Relaxed surfaces of Tb2In3Pb3 (P4mm)

Miller indices refer to the conventional cell with roughly a = 4.7 Å, c = 9.4 Å. A slab's termination, or an adsorbate's site, needn't be the most stable one. Unless it was free, the lattice is the bulk crystal's, which may come from another functional.

A (112) slab (12 In, 12 Pb and 8 Tb atoms), relaxed in r2SCAN+rVV10 with the first 16 atoms held:
32
Lattice="6.6197 0 0 0 11.5994 0 0 0 23.6701" pbc="T T F"
In 1.655 8.727 10.442
In 4.965 8.727 10.442
Pb 3.31 11.577 10.408
Tb 0 0.043 10.453
Pb 1.655 3.019 10.506
Pb 4.965 3.019 10.506
Tb 3.31 5.907 10.498
In 0 5.974 10.544
Pb 0 9.688 13.126
Pb 1.655 1.13 13.224
Pb 4.965 1.13 13.224
Tb 0 4.018 13.216
In 1.655 6.838 13.16
In 4.965 6.838 13.16
Tb 3.31 9.754 13.171
In 3.31 4.085 13.262
Pb 0 1.871 7.524
Pb 1.666 4.97 7.616
Pb 4.953 4.97 7.616
In 1.688 10.604 7.603
In 4.932 10.604 7.603
In 3.31 7.909 7.661
Tb 0 7.79 7.938
Tb 3.31 2.011 7.991
Tb 3.31 2.068 15.738
Tb 0 7.872 15.673
In 1.674 4.934 15.973
In 4.945 4.934 15.973
In 0 2.099 16.101
Pb 3.31 7.727 16.081
Pb 1.673 10.789 16.115
Pb 4.946 10.789 16.115

A (001) slab (6 In, 6 Pb and 4 Tb atoms), relaxed in r2SCAN+rVV10 with the first 8 atoms held:
16
Lattice="4.6808 0 0 0 4.6808 0 0 0 31.9564" pbc="T T F"
In 2.34 0 12.341
In 0 2.34 12.341
Tb 0 0 14.741
Pb 2.34 2.34 14.662
Pb 2.34 0 17.215
Pb 0 2.34 17.215
Tb 0 0 19.582
In 2.34 2.34 19.663
Pb 2.34 0 7.611
Pb 0 2.34 7.611
In 2.34 2.34 9.922
Tb 0 0 10.184
In 2.34 0 21.852
In 0 2.34 21.852
Tb 0 0 24.023
Pb 2.34 2.34 24.366

A (100) slab (9 In, 9 Pb and 6 Tb atoms), relaxed in r2SCAN+rVV10 with the first 8 atoms held:
24
Lattice="4.6808 0 0 0 9.525 0 0 0 27.0821" pbc="T T F"
In 2.34 2.253 12.371
Tb 0 4.653 12.371
Pb 2.34 7.127 12.371
Tb 0 9.493 12.371
In 2.34 0.05 14.711
In 0 2.253 14.711
Pb 2.34 4.574 14.711
Pb 0 7.127 14.711
Pb 2.34 7.118 7.407
In 2.34 2.257 7.678
Tb 0 9.366 7.799
Tb 0 4.793 7.933
In 2.34 0.046 10.013
In 0 2.214 9.977
Pb 0 7.147 10.026
Pb 2.34 4.517 10.051
Tb 0 4.722 16.948
Tb 0 9.408 16.914
In 2.34 2.287 17.081
Pb 2.34 7.073 17.412
In 0 2.245 19.252
In 2.34 0.145 19.424
Pb 2.34 4.529 19.635
Pb 0 7.212 19.743

A (113) slab (15 In, 15 Pb and 10 Tb atoms), relaxed in r2SCAN+rVV10 with the first 16 atoms held:
40
Lattice="6.6197 0 0 3.3099 13.7594 0 0 0 26.1969" pbc="T T F"
In 4.965 6.959 11.047
In 8.275 6.959 11.047
Pb 3.31 9.76 11.576
Tb 6.62 9.815 11.633
Pb 4.965 12.721 12.273
Pb 8.275 12.721 12.273
Tb 6.62 1.795 12.835
In 3.31 1.851 12.894
In 1.655 4.57 13.338
In 4.965 4.57 13.338
Tb 3.31 7.426 13.924
Pb 6.62 7.371 13.867
Pb 4.965 10.333 14.564
Pb 8.275 10.333 14.564
Tb 6.62 13.166 15.126
In 3.31 13.222 15.185
Pb 1.674 3.927 7.641
Pb 4.947 3.931 7.643
In 3.31 6.632 8.223
Tb 6.621 6.689 8.431
In 4.886 9.391 8.611
In 8.359 9.388 8.621
Pb 6.626 12.11 9.09
Tb 3.316 12.211 9.595
Pb 1.665 1.379 9.764
Pb 4.96 1.38 9.762
In 6.621 4.182 10.508
Tb 3.31 4.144 10.665
In 1.591 2.174 15.579
In 5.027 2.172 15.578
Tb 6.615 5.109 16.101
Pb 3.306 5.073 16.277
Pb 4.968 7.921 17.064
Pb 8.274 7.918 17.063
Tb 3.311 10.749 17.22
In 6.616 10.768 17.595
In 4.881 13.512 18.011
In 8.353 13.51 18.015
Tb 3.308 2.491 18.13
Pb 6.615 2.545 18.441

A (212) slab (18 In, 18 Pb and 12 Tb atoms), relaxed in r2SCAN+rVV10 with the first 16 atoms held:
48
Lattice="10.4667 0 0 2.0933 10.4045 0 0 0 25.9919" pbc="T T F"
In 10.467 0.044 11.523
Tb 4.187 7.83 11.53
Tb 8.373 2.556 11.562
Pb 6.28 5.144 11.568
In 3.14 0.465 12.481
Pb 9.42 5.565 12.526
Pb 7.327 8.323 12.457
In 1.047 2.902 12.553
In 6.28 0.886 13.439
Tb 10.467 8.672 13.447
Tb 4.187 3.398 13.478
Pb 2.093 5.986 13.484
In 9.42 1.307 14.397
Pb 5.233 6.407 14.442
Pb 3.14 9.166 14.373
In 7.327 3.745 14.469
Pb 4.143 3.417 7.733
In 10.477 8.763 7.772
Tb 6.269 0.913 8.008
Tb 2.157 6.115 8.144
Pb 7.312 3.889 8.498
Pb 5.299 6.619 8.458
In 9.453 1.16 8.575
In 3.097 9.219 8.565
Pb 10.414 4.168 9.433
In 6.204 9.556 9.507
Tb 2.067 1.702 9.723
Tb 8.344 6.861 9.751
Pb 11.483 7.554 10.608
In 9.419 10.004 10.612
In 5.224 2.12 10.66
Pb 3.159 4.669 10.667
Tb 10.491 4.325 15.224
Tb 6.317 9.496 15.243
In 2.154 1.761 15.391
Pb 8.465 6.949 15.486
In 5.213 2.152 16.455
Pb 9.358 10.037 16.543
In 3.119 4.621 16.564
Pb 11.522 7.207 16.656
Tb 2.092 10.312 17.044
Tb 6.28 5.178 17.102
In 8.322 2.576 17.317
Pb 4.364 7.848 17.583
In 0.871 2.878 18.093
Pb 3.144 0.531 18.259
In 9.337 5.397 18.272
Pb 7.467 8.12 18.426

A (223) slab (24 In, 24 Pb and 16 Tb atoms), relaxed in r2SCAN+rVV10 with the first 24 atoms held:
64
Lattice="6.6197 0 0 3.3099 21.4825 0 0 0 26.7622" pbc="T T F"
Pb 4.965 15.531 11.41
Pb 8.275 15.531 11.41
Pb 3.31 12.502 11.698
Tb 6.62 12.573 11.735
In 1.655 9.679 12.093
In 4.965 9.679 12.093
Tb 3.31 6.889 12.504
In 6.62 6.961 12.542
Pb 1.655 4.025 12.878
Pb 4.965 4.025 12.878
Pb 3.31 0.996 13.165
Tb 6.62 1.066 13.202
In 4.965 19.655 13.56
In 8.275 19.655 13.56
In 3.31 16.937 14.009
Tb 6.62 16.865 13.972
Pb 4.965 14.001 14.345
Pb 8.275 14.001 14.345
Pb 6.62 10.972 14.633
Tb 3.31 11.043 14.67
In 1.655 8.149 15.028
In 4.965 8.149 15.028
Tb 6.62 5.359 15.439
In 3.31 5.431 15.477
In 1.703 0.995 7.859
In 4.91 0.995 7.861
In 3.306 19.9 8.043
Pb 4.947 16.986 8.322
Pb 8.291 16.988 8.324
Tb 6.616 19.733 8.341
Pb 6.62 13.958 8.619
In 4.92 11.182 9.017
In 8.319 11.179 9.013
Tb 3.31 14.176 9.037
In 3.31 8.536 9.464
Tb 6.62 8.474 9.719
Pb 1.68 5.658 9.753
Pb 4.941 5.659 9.756
Pb 6.619 2.666 9.923
Tb 3.307 2.699 10.414
In 4.917 21.172 10.692
In 8.32 21.172 10.694
Tb 3.31 18.353 11.116
In 6.617 18.386 11.101
Pb 1.625 2.476 15.839
Pb 5.002 2.473 15.843
Pb 3.313 20.985 15.997
Tb 6.623 21.038 16.024
In 4.987 18.027 16.601
In 8.253 18.027 16.6
Tb 3.31 15.204 16.738
In 6.62 15.295 17.072
Tb 6.619 9.501 17.392
Pb 4.944 12.426 17.459
Pb 8.298 12.425 17.458
Pb 3.31 9.396 17.795
In 1.663 6.638 18.059
In 4.956 6.64 18.058
Tb 3.311 3.774 18.187
In 6.621 3.881 18.551
Tb 3.312 19.767 18.744
Pb 1.705 1.002 18.921
Pb 4.918 1.003 18.928
Pb 6.622 19.461 19.068

A (223) slab (24 In, 24 Pb and 16 Tb atoms), relaxed in r2SCAN+rVV10 with the first 24 atoms held:
64
Lattice="6.6197 0 0 3.3099 21.4825 0 0 0 26.7844" pbc="T T F"
In 4.965 19.655 11.307
In 8.275 19.655 11.307
Tb 6.62 16.865 11.719
In 3.31 16.937 11.757
Pb 4.965 14.001 12.093
Pb 8.275 14.001 12.093
Tb 3.31 11.043 12.417
Pb 6.62 10.972 12.38
In 1.655 8.149 12.775
In 4.965 8.149 12.775
In 3.31 5.431 13.224
Tb 6.62 5.359 13.187
Pb 1.655 2.495 13.56
Pb 4.965 2.495 13.56
Pb 3.31 20.949 13.848
Tb 6.62 21.019 13.884
In 4.965 18.126 14.242
In 8.275 18.126 14.242
Tb 3.31 15.335 14.654
In 6.62 15.407 14.692
Pb 4.965 12.471 15.028
Pb 8.275 12.471 15.028
Pb 3.31 9.442 15.315
Tb 6.62 9.513 15.352
Pb 1.663 5.541 7.644
Pb 4.966 5.548 7.644
Pb 6.625 2.613 7.917
In 4.956 21.158 8.323
In 8.288 21.159 8.32
Tb 3.315 2.563 8.39
In 6.62 18.51 8.687
Tb 3.311 18.381 8.945
Pb 4.987 15.58 8.977
Pb 8.26 15.577 8.981
Pb 3.311 12.526 9.282
In 1.613 9.735 9.714
In 5.009 9.733 9.721
Tb 6.621 12.716 9.711
In 6.62 7.061 9.981
Tb 3.31 6.976 10.308
Pb 1.628 4.121 10.606
Pb 5 4.124 10.605
Pb 3.312 0.9 10.959
Tb 6.622 1.141 11.138
In 1.602 6.607 15.726
In 5.017 6.608 15.724
Tb 3.311 3.748 15.93
In 6.621 3.875 16.07
Tb 3.309 19.402 16.609
Pb 1.708 0.831 16.668
Pb 4.909 0.828 16.671
Pb 6.621 19.301 17.049
In 4.981 16.544 17.296
In 8.252 16.548 17.287
Tb 6.619 13.706 17.406
In 3.307 13.797 17.745
Tb 3.308 8.048 18.061
Pb 4.982 10.944 18.158
Pb 8.248 10.94 18.159
Pb 6.616 7.914 18.509
In 1.705 5.154 18.594
In 4.914 5.153 18.594
Tb 6.619 2.461 18.789
In 3.31 2.457 19.169

A (212) slab (18 In, 18 Pb and 12 Tb atoms), relaxed in r2SCAN+rVV10 with the first 16 atoms held:
48
Lattice="10.4667 0 0 2.0933 10.4045 0 0 0 25.9892" pbc="T T F"
In 9.42 1.307 11.547
Pb 3.14 9.166 11.523
In 7.327 3.745 11.619
Pb 5.233 6.407 11.592
In 2.093 1.728 12.505
Tb 10.467 4.241 12.544
Tb 6.28 9.514 12.513
Pb 8.373 6.829 12.55
Pb 9.42 10.008 13.439
In 5.233 2.149 13.463
In 3.14 4.587 13.535
Pb 11.513 7.25 13.508
In 8.373 2.571 14.422
Tb 2.093 10.357 14.429
Tb 6.28 5.083 14.461
Pb 4.187 7.671 14.466
Pb 2.979 4.613 7.642
Pb 11.516 7.552 7.655
In 5.26 1.997 7.857
In 9.53 10.117 7.893
Pb 6.097 5.039 8.469
In 0.023 0.035 8.614
Tb 8.341 2.619 8.883
Tb 4.147 7.72 8.954
In 3.094 0.48 9.431
Pb 9.421 5.606 9.414
Pb 7.333 8.338 9.392
In 1.063 2.886 9.542
Pb 2.005 5.898 10.516
In 6.232 0.859 10.638
Tb 4.161 3.391 10.738
Tb 10.432 8.581 10.792
Pb 3.159 0.417 15.282
In 0.989 3.021 15.349
In 9.437 5.431 15.381
Pb 7.307 8.14 15.378
Tb 6.301 0.812 16.228
Tb 2.107 5.993 16.281
Pb 10.541 8.62 16.535
In 4.258 3.478 16.568
In 7.37 3.829 17.334
Pb 9.318 1.335 17.463
In 5.199 6.405 17.462
Pb 3.185 8.88 17.555
Tb 2.044 1.534 17.883
Tb 8.366 6.838 17.971
In 10.416 4.267 18.154
Pb 6.361 9.402 18.332

A (111) slab (12 In, 12 Pb and 8 Tb atoms), relaxed in r2SCAN+rVV10 with the first 12 atoms held:
32
Lattice="6.6197 0 0 3.3099 10.0837 0 0 0 27.1105" pbc="T T F"
Tb 3.31 7.881 11.63
In 6.62 7.958 11.657
Pb 4.965 5.102 12.416
Pb 8.275 5.102 12.416
Pb 3.31 2.147 13.141
Tb 6.62 2.222 13.168
In 4.965 9.496 13.943
In 8.275 9.496 13.943
Tb 6.62 6.795 14.756
In 3.31 6.872 14.783
Pb 1.655 4.016 15.543
Pb 4.965 4.016 15.543
In 1.687 1.433 7.83
In 4.933 1.433 7.83
In 3.31 8.996 8.372
Tb 6.62 8.893 8.719
Pb 4.935 6.193 9.113
Pb 8.304 6.193 9.113
Pb 6.62 3.309 9.707
Tb 3.31 3.428 10.159
In 1.604 0.523 10.855
In 5.016 0.523 10.855
Tb 3.31 1.143 16.184
Pb 6.62 1.114 16.166
In 4.994 8.355 17.165
In 8.245 8.355 17.165
Tb 3.31 5.588 17.721
In 6.62 5.746 18.056
Pb 1.709 2.954 18.828
Pb 4.911 2.954 18.828
Tb 6.62 0.261 19.059
Pb 6.62 10.068 19.443

A (312) slab (24 In, 24 Pb and 16 Tb atoms), relaxed in r2SCAN+rVV10 with the first 24 atoms held:
64
Lattice="11.5994 0 0 4.0437 12.7285 0 0 0 26.7411" pbc="T T F"
In 10.694 0.323 11.931
Pb 5.955 3.535 11.913
In 6.916 6.687 11.931
Tb 13.711 9.86 11.936
Pb 4.803 0.269 11.964
Tb 11.625 3.458 11.959
Pb 12.624 6.633 11.964
In 7.781 9.783 11.983
Tb 7.779 1.175 13.35
In 8.805 4.366 13.344
Pb 4.066 7.578 13.326
In 5.027 10.73 13.344
In 1.848 1.097 13.397
Pb 2.914 4.312 13.377
Tb 9.736 7.501 13.373
Pb 10.736 10.676 13.377
Pb 13.776 11.62 14.74
Pb 4.803 1.99 14.791
In 10.694 2.045 14.758
In 11.558 5.14 14.811
Tb 5.89 5.217 14.763
In 6.916 8.409 14.758
Pb 12.624 8.355 14.791
Tb 7.847 11.544 14.786
Pb 10.659 7.265 7.719
In 8.819 0.902 7.778
Tb 9.722 4.094 8.017
Tb 11.723 10.451 8.146
Pb 12.656 4.921 8.904
Pb 13.779 8.101 8.94
Pb 8.696 11.324 8.927
In 11.556 1.625 9.036
In 14.777 11.382 8.989
In 6.854 4.992 9.173
Tb 7.885 8.166 9.284
Tb 5.91 1.652 9.367
Pb 2.858 2.546 10.286
In 4.975 9.019 10.375
In 8.805 2.662 10.582
Tb 3.877 5.775 10.63
In 9.716 5.766 10.608
Pb 10.702 8.927 10.615
Tb 5.988 12.146 10.576
Pb 11.973 12.266 10.604
Tb 1.952 2.898 15.981
Tb 3.938 9.23 15.995
In 5.041 12.42 16.171
In 8.788 6.102 16.307
Pb 7.744 3.002 16.373
Pb 3.188 5.974 16.431
In 9.663 9.216 16.432
Pb 10.64 12.405 16.471
Tb 9.661 0.548 17.345
Tb 11.793 6.926 17.412
In 6.795 10.156 17.529
In 10.614 3.825 17.606
In 3.658 0.52 17.663
Pb 6.038 7.073 17.819
Pb 4.786 3.548 17.943
Pb 12.774 10.067 17.907
In 0.819 1.523 18.784
In 1.745 4.539 19.009
Pb 4.155 11.038 19.021
Pb 3.052 7.727 19.146

A (102) slab (12 In, 12 Pb and 8 Tb atoms), relaxed in r2SCAN+rVV10 with the first 12 atoms held:
32
Lattice="4.6808 0 0 0 13.3554 0 0 0 28.6554" pbc="T T F"
In 0 6.759 12.619
Tb 0 10.112 12.633
Pb 0 0.161 12.698
Tb 0 3.49 12.687
Pb 2.34 8.414 14.246
In 2.34 5.119 14.289
In 2.34 1.907 14.414
Pb 2.34 11.876 14.367
Tb 0 0.208 16.026
In 0 3.478 15.958
Tb 0 6.831 15.971
Pb 0 10.235 16.036
Pb 2.34 5.299 7.676
In 2.34 8.515 8.026
In 0 10.197 8.91
Pb 0 3.491 8.966
Tb 0 6.815 9.514
Tb 0 0.171 9.625
Pb 2.34 11.645 10.718
Pb 2.34 1.928 10.956
In 2.34 5.098 10.954
In 2.34 8.446 11.043
In 2.34 1.732 17.629
Pb 2.34 5.158 17.701
In 2.34 11.944 17.669
Pb 2.34 8.403 17.904
Tb 0 3.477 19.119
Tb 0 10.219 19.202
In 0 0.141 19.523
Pb 0 6.829 19.59
Pb 2.34 1.788 20.796
In 2.34 11.917 20.806

A (113) slab (15 In, 15 Pb and 10 Tb atoms), relaxed in r2SCAN+rVV10 with the first 14 atoms held:
40
Lattice="6.6197 0 0 3.3099 13.7594 0 0 0 26.2738" pbc="T T F"
Pb 1.655 6.128 11.71
Pb 4.965 6.128 11.71
Tb 3.31 8.96 12.273
In 6.62 9.017 12.331
In 4.965 11.736 12.775
In 8.275 11.736 12.775
Pb 6.62 0.777 13.305
Tb 3.31 0.832 13.362
Pb 1.655 3.739 14.001
Pb 4.965 3.739 14.001
In 3.31 6.628 14.623
Tb 6.62 6.572 14.564
In 4.965 9.347 15.067
In 8.275 9.347 15.067
In 3.314 0.099 7.819
Tb 6.624 0.091 7.978
In 1.719 2.795 8.115
In 4.911 2.796 8.113
Pb 6.623 5.481 8.548
Tb 3.312 5.616 9.061
Pb 4.962 8.538 9.256
Pb 8.279 8.538 9.253
In 3.312 11.315 9.924
Tb 6.621 11.302 10.038
In 1.683 0.356 10.554
In 4.945 0.353 10.555
Pb 3.313 3.105 11.035
Tb 6.625 3.246 11.232
Tb 3.307 12.267 15.541
Pb 6.616 12.217 15.671
Pb 1.627 1.327 16.564
Pb 4.981 1.326 16.564
Tb 3.304 4.169 16.641
In 6.612 4.189 17.024
In 1.692 6.883 17.503
In 4.918 6.887 17.493
Tb 6.617 9.698 17.69
Pb 3.306 9.729 18.035
Pb 4.945 12.528 18.633
Pb 8.293 12.527 18.631
